Crystal record: Sr2BiH2 (I4/mmm)

Sr2BiH2 was built from Sr2BiF2 (I4/mmm; itself a constructed crystal) by replacing F by H.

The DFT code relaxed the cell in r2SCAN, with the DFT code's soft PAW datasets, plane waves to 500 eV, Gaussian smearing of 0.1 eV. A copy was also relaxed with the hybrid HSE06, PBEsol and the machine-learned potential SevenNet-0.

Computing times, on virtual CPUs of a shared AMD EPYC server
Method | k-points | One run
r2SCAN | 10×10×10 | 38 s on 1 CPU
PBEsol | 10×10×10 | 26 s on 1 CPU
r2SCAN (second run) | 10×10×10 | 23 s on 1 CPU
HSE06 | 8×8×8 | 26 s on 6 CPUs
SevenNet-0 | n/a | under 1 s on 1 CPU
One run is the wall time to compute the 5-atom cell from scratch, at fixed geometry with those k-points, plus any analysis of its bands, orbitals and charges, which differs between methods.

HSE06 tends to make a metal's bands too wide and its moments too large, so a GGA is often nearer to measurement. The density of states is a broadened average over interpolated bands, and can be 20% or more from the value at the Fermi level itself.

Property | r2SCAN | HSE06 | PBEsol | SevenNet-0
Formation energy (eV/atom) | −0.827 | −0.749 | −0.731 | −0.725
Volume per atom (Å³) | 23.52 | 23.53 | 22.64 | 24.13
Bulk modulus (GPa) | n/a | n/a | 37 | 33
Density of states at E_F (states/eV per atom) | 0.15 | 0.13 | 0.16 | n/a
Highest phonon at Γ (cm⁻¹) | 937 | 927 | 916 | 953

It has no band gap in r2SCAN, and the states at the Fermi level are mainly Bi p. It has none in HSE06 either.

At 0 K, r2SCAN finds no imaginary vibration at the zone centre, though HSE06 finds almost no stiffness against one strain.

data_Sr2BiH2
_symmetry_space_group_name_H-M 'I4/mmm'
_symmetry_Int_Tables_number 139
_cell_length_a 4.064
_cell_length_b 4.064
_cell_length_c 14.239
_cell_angle_alpha 90
_cell_angle_beta 90
_cell_angle_gamma 90
loop_
_atom_site_label
_atom_site_fract_x
_atom_site_fract_y
_atom_site_fract_z
H1 0 0.5 0.25
Sr1 0 0 0.3478
Bi1 0 0 0